Relaxed structures: I-42d CuAlSe2(101) on R3m GeTe(11-20)

3 cells of CuAlSe2(101) on 4 of GeTe(11-20), with [13-1] along [4-40-1]; the film is strained by +4.1% and −3.5% in the plane and −0.6% along its normal. The learned potential PET-MAD placed the film on the substrate, for up to three pairs of terminations. DFT then relaxed up to 6 Å on each side of the interface, with the rest of the substrate held and the rest of the film rigid, and the same atoms of each slab alone.

The interface (30 Al, 30 Cu, 44 Ge, 60 Se and 44 Te atoms), relaxed in r2SCAN+rVV10:
208
Lattice="-8.358 6.0019 0 -8.92 -6.0019 0 0 0 60.48" pbc="T T F"
Te -9.135 -3.241 6.995
Te -13.173 2.761 6.995
Te -8.854 2.761 6.995
Te -4.534 2.761 6.995
Ge -13.258 0.068 7.265
Ge -8.939 0.068 7.265
Ge -4.619 0.068 7.265
Ge -0.3 0.068 7.265
Ge -11.16 -3.065 8.875
Ge -6.84 -3.065 8.875
Ge -10.879 2.937 8.875
Ge -6.559 2.937 8.875
Te -15.475 -0.219 9.069
Te -11.156 -0.219 9.069
Te -6.836 -0.219 9.069
Te -2.517 -0.219 9.069
Ge -9.007 -5.924 11.341
Te -9.098 -3.207 11.262
Te -4.778 -3.207 11.262
Ge -13.045 0.078 11.341
Ge -8.726 0.078 11.341
Ge -4.406 0.078 11.341
Te -8.817 2.794 11.262
Te -4.497 2.795 11.262
Ge -10.958 -3.014 13.325
Ge -6.638 -3.014 13.325
Te -15.426 -0.207 13.325
Te -11.106 -0.207 13.325
Te -6.787 -0.207 13.325
Te -2.467 -0.207 13.325
Ge -10.677 2.988 13.325
Ge -6.358 2.988 13.325
Te -9.087 -3.208 15.414
Te -4.768 -3.208 15.414
Ge -12.977 -0.013 15.414
Ge -8.658 -0.013 15.414
Ge -4.338 -0.013 15.414
Ge -0.019 -0.013 15.414
Te -8.806 2.794 15.414
Te -4.487 2.794 15.414
Ge -10.958 -3.014 17.502
Ge -6.638 -3.014 17.502
Te -15.426 -0.207 17.502
Te -11.106 -0.207 17.502
Te -6.787 -0.207 17.502
Te -2.467 -0.207 17.502
Ge -10.677 2.988 17.502
Ge -6.358 2.988 17.502
Te -9.087 -3.208 19.59
Te -4.768 -3.208 19.59
Ge -12.977 -0.013 19.59
Ge -8.658 -0.013 19.59
Ge -4.338 -0.013 19.59
Ge -0.019 -0.013 19.59
Te -8.806 2.794 19.59
Te -4.487 2.794 19.59
Ge -10.958 -3.014 21.679
Ge -6.638 -3.014 21.679
Te -15.426 -0.207 21.679
Te -11.106 -0.207 21.679
Te -6.787 -0.207 21.679
Te -2.467 -0.207 21.679
Ge -10.677 2.988 21.679
Ge -6.358 2.988 21.679
Ge -0.102 -0.008 23.637
Te -9.103 -3.241 23.717
Te -4.754 -3.188 23.742
Ge -13.036 0.045 23.658
Ge -8.683 0.046 23.684
Ge -4.387 0.027 23.828
Te -8.83 2.809 23.793
Te -4.507 2.815 23.81
Te -11.122 -0.236 25.75
Te -6.83 -0.13 25.751
Ge -10.967 -3.209 25.924
Ge -6.738 -3.022 25.851
Te -15.28 -0.171 25.976
Te -2.54 -0.214 25.988
Ge -10.929 2.889 26.034
Ge -6.247 2.961 26.06
Ge -8.946 0.118 27.639
Ge -13.015 -0.375 27.674
Te -9.047 -3.255 27.844
Te -4.884 -3.013 27.846
Ge -4.555 -0.224 27.917
Ge -17.142 -0.038 28.094
Te -8.95 2.923 28.126
Te -4.24 2.891 28.087
Cu -10.588 -4.629 29.414
Cu -13.407 1.107 29.572
Se -3.104 -0.432 30.048
Se -15.249 -0.317 30.001
Cu -8.251 1.448 30.075
Se -9.37 -0.618 30.202
Cu -10.094 3.485 30.407
Cu -13.81 -2.226 30.483
Se -11.915 1.926 31.286
Se -6.229 1.896 31.278
Cu -8.1 -2.157 31.391
Se -9.415 -4.082 31.491
Al -4.671 0.121 31.812
Al -16.386 0.07 32.031
Al -10.649 0.052 32.027
Se -12.263 -1.729 32.417
Se -6.178 -1.644 32.526
Se -8.969 4.222 32.488
Al -13.351 2.404 33.15
Al -10.908 -3.523 33.244
Al -7.632 2.373 33.186
Se -9.165 0.628 33.84
Se -3.414 0.643 33.795
Se -14.893 0.669 33.806
Cu -13.531 -1.237 34.411
Cu -7.747 -1.241 34.361
Cu -2.008 -1.237 34.395
Se -9.371 -2.975 35.011
Se -11.97 3.027 35.011
Se -6.21 3.027 35.011
Cu -7.966 -4.807 35.676
Cu -10.564 1.194 35.676
Cu -4.805 1.194 35.676
Se -12.118 -0.574 36.262
Se -6.359 -0.574 36.262
Se -8.958 5.428 36.262
Al -10.737 -2.407 36.891
Al -4.978 -2.407 36.891
Al -7.577 3.595 36.891
Se -6.501 -4.177 37.491
Se -9.099 1.825 37.491
Se -3.34 1.825 37.491
Al -13.525 -0.035 38.129
Al -7.766 -0.035 38.129
Al -2.007 -0.035 38.129
Se -9.291 -1.804 38.72
Se -3.532 -1.804 38.72
Se -6.131 4.197 38.72
Cu -7.918 -3.661 39.381
Cu -10.517 2.341 39.381
Cu -4.757 2.341 39.381
Se -9.486 -5.424 39.956
Se -12.085 0.578 39.956
Se -6.325 0.578 39.956
Cu -10.679 -1.255 40.621
Cu -4.92 -1.254 40.621
Cu -7.518 4.747 40.621
Se -12.233 -3.022 41.208
Se -6.474 -3.022 41.208
Se -9.072 2.979 41.208
Al -13.451 1.146 41.836
Al -7.691 1.146 41.836
Al -1.932 1.146 41.836
Se -14.973 -0.624 42.437
Se -9.214 -0.624 42.437
Se -3.455 -0.624 42.437
Al -13.64 -2.484 43.074
Al -7.881 -2.484 43.074
Al -10.479 3.518 43.074
Se -9.406 -4.253 43.665
Se -12.005 1.748 43.665
Se -6.245 1.749 43.665
Cu -16.391 -0.108 44.326
Cu -10.631 -0.108 44.326
Cu -4.872 -0.108 44.326
Se -12.199 -1.871 44.901
Se -6.44 -1.871 44.901
Se -9.039 4.131 44.901
Cu -10.794 -3.704 45.566
Cu -13.392 2.298 45.566
Cu -7.633 2.298 45.566
Se -14.946 0.53 46.153
Se -9.187 0.53 46.153
Se -3.428 0.53 46.153
Al -13.565 -1.303 46.782
Al -7.806 -1.303 46.782
Al -2.047 -1.303 46.782
Se -9.329 -3.073 47.382
Se -11.927 2.929 47.382
Se -6.168 2.929 47.382
Al -7.995 -4.933 48.02
Al -10.594 1.069 48.02
Al -4.835 1.069 48.02
Se -12.095 -0.719 48.589
Se -6.336 -0.719 48.589
Se -8.935 5.283 48.589
Cu -10.778 -2.588 49.376
Cu -5.019 -2.588 49.376
Cu -7.617 3.414 49.376
Se -14.893 1.582 49.836
Se -9.133 1.582 49.836
Se -3.374 1.582 49.836
Cu -13.321 -0.166 50.598
Cu -7.562 -0.166 50.598
Cu -1.802 -0.166 50.598
Se -9.175 -1.965 51.043
Se -3.416 -1.965 51.043
Se -6.014 4.037 51.043
Al -7.904 -3.906 51.765
Al -10.503 2.096 51.765
Al -4.744 2.096 51.765
Al -11.193 -1.657 52.208
Al -5.434 -1.656 52.208
Al -8.032 4.346 52.208
Se -9.468 -5.53 52.53
Se -12.066 0.472 52.53
Se -6.307 0.472 52.53
Se -12.206 -3.278 53.481
Se -6.447 -3.278 53.481
Se -9.046 2.724 53.481

The strained slab of I-42d CuAlSe2(101) alone (30 Al, 30 Cu and 60 Se atoms), relaxed in r2SCAN+rVV10:
120
Lattice="-8.358 6.0019 0 -8.92 -6.0019 0 0 0 38.4" pbc="T T F"
Se -15.281 -0.461 7.34
Se -9.521 -0.461 7.34
Se -3.762 -0.461 7.34
Cu -13.568 0.797 8.065
Cu -7.809 0.797 8.065
Cu -2.05 0.797 8.065
Cu -13.883 -1.753 8.691
Cu -8.123 -1.752 8.69
Cu -10.723 4.249 8.691
Se -9.268 -3.969 8.938
Se -11.867 2.033 8.938
Se -6.107 2.033 8.938
Al -16.248 0.1 9.411
Al -10.488 0.1 9.411
Al -4.729 0.1 9.411
Se -12.051 -1.643 10.132
Se -6.292 -1.643 10.132
Se -8.891 4.359 10.132
Al -10.785 -3.574 10.761
Al -13.384 2.428 10.761
Al -7.625 2.429 10.761
Se -14.915 0.68 11.359
Se -9.156 0.68 11.359
Se -3.397 0.68 11.359
Cu -13.537 -1.19 11.991
Cu -7.777 -1.19 11.991
Cu -2.018 -1.19 11.991
Se -9.35 -2.952 12.589
Se -11.949 3.05 12.589
Se -6.189 3.05 12.589
Cu -7.945 -4.785 13.254
Cu -10.543 1.217 13.254
Cu -4.784 1.217 13.254
Se -12.097 -0.551 13.841
Se -6.338 -0.551 13.841
Se -8.937 5.451 13.841
Al -10.716 -2.384 14.47
Al -4.957 -2.384 14.47
Al -7.556 3.618 14.47
Se -6.48 -4.154 15.07
Se -9.078 1.848 15.07
Se -3.319 1.848 15.07
Al -13.504 -0.012 15.708
Al -7.745 -0.012 15.708
Al -1.986 -0.012 15.708
Se -9.27 -1.782 16.299
Se -3.511 -1.782 16.299
Se -6.11 4.22 16.299
Cu -7.897 -3.638 16.959
Cu -10.496 2.364 16.959
Cu -4.736 2.364 16.959
Se -9.465 -5.401 17.535
Se -12.063 0.601 17.535
Se -6.304 0.601 17.535
Cu -10.658 -1.232 18.2
Cu -4.899 -1.232 18.2
Cu -7.497 4.77 18.2
Se -12.212 -2.999 18.786
Se -6.453 -2.999 18.786
Se -9.051 3.002 18.786
Al -13.43 1.169 19.415
Al -7.67 1.169 19.415
Al -1.911 1.169 19.415
Se -14.952 -0.601 20.015
Se -9.193 -0.601 20.015
Se -3.434 -0.601 20.015
Al -13.619 -2.461 20.653
Al -7.86 -2.461 20.653
Al -10.458 3.541 20.653
Se -9.385 -4.23 21.244
Se -11.984 1.771 21.244
Se -6.224 1.772 21.244
Cu -16.37 -0.085 21.905
Cu -10.61 -0.085 21.905
Cu -4.851 -0.085 21.905
Se -12.178 -1.848 22.48
Se -6.419 -1.848 22.48
Se -9.017 4.154 22.48
Cu -10.773 -3.68 23.145
Cu -13.371 2.322 23.145
Cu -7.612 2.321 23.145
Se -14.925 0.554 23.732
Se -9.166 0.554 23.732
Se -3.407 0.554 23.732
Al -13.544 -1.28 24.36
Al -7.785 -1.28 24.36
Al -2.026 -1.28 24.36
Se -9.308 -3.05 24.961
Se -11.906 2.952 24.961
Se -6.147 2.952 24.961
Al -7.974 -4.91 25.598
Al -10.573 1.092 25.598
Al -4.814 1.092 25.598
Se -12.074 -0.696 26.167
Se -6.315 -0.696 26.167
Se -8.914 5.306 26.167
Cu -10.757 -2.565 26.955
Cu -4.998 -2.565 26.955
Cu -7.596 3.437 26.955
Se -14.872 1.605 27.415
Se -9.113 1.605 27.415
Se -3.353 1.605 27.415
Cu -13.3 -0.143 28.177
Cu -7.541 -0.143 28.177
Cu -1.781 -0.143 28.177
Se -9.154 -1.942 28.621
Se -3.395 -1.942 28.621
Se -5.993 4.06 28.621
Al -7.883 -3.883 29.343
Al -10.482 2.119 29.343
Al -4.723 2.119 29.343
Al -11.172 -1.634 29.787
Al -5.413 -1.633 29.787
Al -8.011 4.369 29.787
Se -9.447 -5.507 30.109
Se -12.045 0.495 30.109
Se -6.286 0.495 30.109
Se -12.185 -3.255 31.059
Se -6.426 -3.255 31.059
Se -9.025 2.747 31.059

The interface (30 Al, 30 Cu, 44 Ge, 60 Se and 44 Te atoms), relaxed in r2SCAN+rVV10:
208
Lattice="-8.358 6.0019 0 -8.92 -6.0019 0 0 0 60.48" pbc="T T F"
Te -9.135 -3.241 6.896
Te -13.173 2.761 6.896
Te -8.854 2.761 6.896
Te -4.534 2.761 6.896
Ge -13.258 0.068 7.165
Ge -8.939 0.068 7.165
Ge -4.619 0.068 7.165
Ge -0.3 0.068 7.165
Ge -11.16 -3.065 8.776
Ge -6.84 -3.065 8.776
Ge -10.879 2.937 8.776
Ge -6.559 2.937 8.776
Te -15.475 -0.219 8.969
Te -11.156 -0.219 8.969
Te -6.836 -0.219 8.969
Te -2.517 -0.219 8.969
Ge -9.007 -5.924 11.241
Te -9.098 -3.207 11.162
Te -4.778 -3.207 11.162
Ge -13.045 0.078 11.241
Ge -8.726 0.078 11.241
Ge -4.406 0.078 11.241
Te -8.817 2.794 11.162
Te -4.497 2.795 11.162
Ge -10.958 -3.014 13.226
Ge -6.638 -3.014 13.226
Te -15.426 -0.207 13.226
Te -11.106 -0.207 13.226
Te -6.787 -0.207 13.226
Te -2.467 -0.207 13.226
Ge -10.677 2.988 13.226
Ge -6.358 2.988 13.226
Te -9.087 -3.208 15.314
Te -4.768 -3.208 15.314
Ge -12.977 -0.013 15.314
Ge -8.658 -0.013 15.314
Ge -4.338 -0.013 15.314
Ge -0.019 -0.013 15.314
Te -8.806 2.794 15.314
Te -4.487 2.794 15.314
Ge -10.958 -3.014 17.403
Ge -6.638 -3.014 17.403
Te -15.426 -0.207 17.403
Te -11.106 -0.207 17.403
Te -6.787 -0.207 17.403
Te -2.467 -0.207 17.403
Ge -10.677 2.988 17.403
Ge -6.358 2.988 17.403
Te -9.087 -3.208 19.491
Te -4.768 -3.208 19.491
Ge -12.977 -0.013 19.491
Ge -8.658 -0.013 19.491
Ge -4.338 -0.013 19.491
Ge -0.019 -0.013 19.491
Te -8.806 2.794 19.491
Te -4.487 2.794 19.491
Ge -10.958 -3.014 21.579
Ge -6.638 -3.014 21.579
Te -15.426 -0.207 21.579
Te -11.106 -0.207 21.579
Te -6.787 -0.207 21.579
Te -2.467 -0.207 21.579
Ge -10.677 2.988 21.579
Ge -6.358 2.988 21.579
Ge -8.797 -0.011 23.53
Ge -4.4 0.048 23.532
Te -4.415 2.78 23.548
Ge -8.988 -5.942 23.576
Te -9.094 -3.204 23.675
Te -8.876 2.761 23.673
Te -4.789 -3.22 23.803
Ge -13.11 -0.003 23.796
Te -15.525 -0.216 25.622
Ge -6.433 2.996 25.599
Ge -6.655 -3.086 25.87
Te -6.767 -0.281 25.889
Te -2.464 -0.231 25.88
Ge -11.331 -3.031 26.034
Te -11.262 -0.228 25.953
Ge -10.634 2.939 25.96
Te -4.678 2.786 27.641
Ge -13.38 -0.077 27.748
Ge -4.571 0.047 27.673
Te -8.403 2.68 27.788
Ge -8.666 -0.11 27.936
Ge -0.427 0.123 27.881
Te -13.075 2.716 27.998
Te -9.737 -3.184 28.333
Se -1.802 -0.926 29.841
Se -6.969 -0.533 29.933
Se -12.43 -0.577 30.1
Al -5.87 -2.656 30.338
Al -8.638 3.348 30.409
Al -11.372 -2.703 30.459
Se -7.313 -4.507 30.839
Se -4.119 1.672 30.986
Se -9.969 1.519 31.051
Al -14.287 -0.27 31.605
Al -8.55 -0.231 31.73
Al -2.957 -0.205 31.775
Se -6.941 3.931 32.052
Se -4.406 -2.107 32.211
Se -9.946 -2.118 32.307
Cu -8.614 -4.051 32.827
Cu -11.358 2.056 32.946
Cu -5.559 2.123 32.89
Se -12.894 0.26 33.502
Se -7.067 0.322 33.528
Se -1.354 0.261 33.495
Cu -11.446 -1.566 34.117
Cu -8.243 4.414 34.068
Cu -5.735 -1.586 34.153
Se -7.281 -3.352 34.725
Se -9.862 2.685 34.731
Se -4.104 2.686 34.732
Al -14.255 0.828 35.362
Al -8.496 0.828 35.362
Al -2.736 0.828 35.362
Se -15.778 -0.941 35.962
Se -10.018 -0.941 35.962
Se -4.259 -0.941 35.962
Al -8.685 -2.802 36.6
Al -11.284 3.2 36.6
Al -5.524 3.2 36.6
Se -10.21 -4.571 37.191
Se -12.809 1.431 37.191
Se -7.05 1.431 37.191
Cu -11.436 -0.426 37.852
Cu -5.676 -0.426 37.852
Cu -8.275 5.576 37.852
Se -13.004 -2.188 38.427
Se -7.244 -2.188 38.427
Se -9.843 3.813 38.427
Cu -11.598 -4.021 39.092
Cu -14.197 1.981 39.092
Cu -8.437 1.981 39.092
Se -15.751 0.213 39.679
Se -9.991 0.213 39.679
Se -4.232 0.213 39.679
Al -14.37 -1.621 40.308
Al -8.61 -1.621 40.308
Al -2.851 -1.621 40.308
Se -10.133 -3.39 40.908
Se -12.732 2.612 40.908
Se -6.972 2.612 40.908
Al -8.8 -5.251 41.545
Al -11.399 0.751 41.545
Al -5.639 0.751 41.545
Se -12.924 -1.018 42.137
Se -7.164 -1.018 42.137
Se -9.763 4.984 42.137
Cu -11.55 -2.875 42.797
Cu -5.791 -2.875 42.797
Cu -8.39 3.127 42.797
Se -7.359 -4.637 43.373
Se -9.957 1.365 43.373
Se -4.198 1.365 43.373
Cu -14.311 -0.468 44.038
Cu -8.552 -0.468 44.038
Cu -2.793 -0.468 44.038
Se -10.106 -2.236 44.624
Se -4.347 -2.236 44.624
Se -6.945 3.766 44.624
Al -8.725 -4.07 45.253
Al -11.324 1.932 45.253
Al -5.564 1.932 45.253
Se -12.846 0.163 45.853
Se -7.087 0.163 45.853
Se -1.328 0.163 45.853
Al -11.513 -1.698 46.491
Al -5.754 -1.698 46.491
Al -8.352 4.304 46.491
Se -7.279 -3.467 47.082
Se -9.878 2.535 47.082
Se -4.118 2.535 47.082
Cu -14.264 0.678 47.743
Cu -8.504 0.678 47.743
Cu -2.745 0.678 47.743
Se -10.072 -1.084 48.318
Se -4.313 -1.084 48.318
Se -6.911 4.918 48.318
Cu -8.661 -2.911 49.004
Cu -11.26 3.091 49.004
Cu -5.5 3.091 49.004
Se -10.213 -4.684 49.553
Se -12.811 1.318 49.553
Se -7.052 1.318 49.553
Al -11.438 -0.507 50.199
Al -5.679 -0.507 50.199
Al -8.277 5.495 50.199
Se -12.912 -2.335 50.793
Se -7.153 -2.335 50.793
Se -9.751 3.667 50.793
Al -14.117 1.841 51.525
Al -8.357 1.841 51.525
Al -2.598 1.841 51.525
Se -15.591 -0.067 51.946
Se -9.832 -0.067 51.946
Se -4.072 -0.067 51.946
Cu -9.03 -2.347 52.244
Cu -11.628 3.655 52.244
Cu -5.869 3.655 52.244
Cu -8.892 -4.827 52.814
Cu -11.491 1.175 52.814
Cu -5.731 1.175 52.814
Se -10.548 -3.539 53.58
Se -13.146 2.463 53.58
Se -7.387 2.463 53.58

The strained slab of I-42d CuAlSe2(101) alone (30 Al, 30 Cu and 60 Se atoms), relaxed in r2SCAN+rVV10:
120
Lattice="-8.358 6.0019 0 -8.92 -6.0019 0 0 0 38.4" pbc="T T F"
Se -12.837 -0.727 7.311
Se -7.077 -0.726 7.311
Se -1.318 -0.726 7.311
Se -7.329 -4.412 8.367
Se -9.927 1.59 8.367
Se -4.168 1.589 8.367
Al -11.902 -2.404 8.558
Al -6.143 -2.404 8.558
Al -8.741 3.598 8.557
Al -14.275 -0.167 9.07
Al -8.516 -0.167 9.07
Al -2.756 -0.167 9.07
Se -9.925 -2.066 9.771
Se -4.166 -2.065 9.771
Se -6.765 3.936 9.771
Cu -8.602 -4.006 10.369
Cu -11.201 1.996 10.369
Cu -5.441 1.996 10.369
Se -12.867 0.329 10.979
Se -7.108 0.329 10.979
Se -1.348 0.329 10.979
Cu -11.454 -1.543 11.539
Cu -5.695 -1.543 11.539
Cu -8.294 4.459 11.539
Se -7.242 -3.305 12.236
Se -9.841 2.696 12.236
Se -4.082 2.696 12.236
Al -14.246 0.84 12.855
Al -8.487 0.84 12.855
Al -2.728 0.84 12.855
Se -15.769 -0.929 13.455
Se -10.01 -0.929 13.455
Se -4.25 -0.929 13.455
Al -8.677 -2.79 14.093
Al -11.275 3.212 14.093
Al -5.516 3.212 14.093
Se -10.202 -4.559 14.684
Se -12.801 1.443 14.684
Se -7.041 1.443 14.684
Cu -11.427 -0.414 15.345
Cu -5.668 -0.414 15.345
Cu -8.266 5.588 15.345
Se -12.995 -2.177 15.92
Se -7.236 -2.177 15.92
Se -9.834 3.825 15.92
Cu -11.59 -4.009 16.585
Cu -14.188 1.993 16.585
Cu -8.429 1.993 16.585
Se -15.742 0.225 17.172
Se -9.983 0.225 17.172
Se -4.224 0.225 17.172
Al -14.361 -1.609 17.8
Al -8.602 -1.609 17.8
Al -2.842 -1.609 17.8
Se -10.124 -3.378 18.401
Se -12.723 2.624 18.401
Se -6.964 2.624 18.401
Al -8.791 -5.239 19.038
Al -11.39 0.763 19.038
Al -5.631 0.763 19.038
Se -12.915 -1.006 19.63
Se -7.156 -1.006 19.63
Se -9.755 4.996 19.63
Cu -11.542 -2.863 20.29
Cu -5.782 -2.863 20.29
Cu -8.381 3.139 20.29
Se -7.35 -4.626 20.866
Se -9.949 1.376 20.866
Se -4.19 1.376 20.866
Cu -14.303 -0.456 21.53
Cu -8.544 -0.456 21.53
Cu -2.784 -0.456 21.53
Se -10.098 -2.224 22.117
Se -4.338 -2.224 22.117
Se -6.937 3.778 22.117
Al -8.716 -4.058 22.746
Al -11.315 1.944 22.746
Al -5.556 1.944 22.746
Se -12.838 0.175 23.346
Se -7.078 0.175 23.346
Se -1.319 0.175 23.346
Al -11.505 -1.686 23.984
Al -5.745 -1.686 23.984
Al -8.344 4.316 23.984
Se -7.271 -3.455 24.575
Se -9.869 2.547 24.575
Se -4.11 2.547 24.575
Cu -14.255 0.69 25.236
Cu -8.496 0.69 25.236
Cu -2.736 0.69 25.236
Se -10.064 -1.073 25.811
Se -4.304 -1.073 25.811
Se -6.903 4.929 25.811
Cu -8.652 -2.9 26.497
Cu -11.251 3.102 26.497
Cu -5.492 3.102 26.497
Se -10.204 -4.672 27.046
Se -12.803 1.33 27.046
Se -7.044 1.33 27.046
Al -11.43 -0.495 27.692
Al -5.67 -0.496 27.692
Al -8.269 5.506 27.692
Se -12.903 -2.323 28.286
Se -7.144 -2.323 28.286
Se -9.743 3.679 28.286
Al -14.108 1.852 29.018
Al -8.349 1.853 29.018
Al -2.589 1.853 29.018
Se -15.582 -0.055 29.439
Se -9.823 -0.055 29.439
Se -4.064 -0.055 29.439
Cu -9.021 -2.336 29.737
Cu -11.62 3.666 29.737
Cu -5.861 3.666 29.737
Cu -8.884 -4.816 30.307
Cu -11.482 1.186 30.307
Cu -5.723 1.186 30.307
Se -10.539 -3.527 31.072
Se -13.138 2.475 31.072
Se -7.379 2.475 31.072
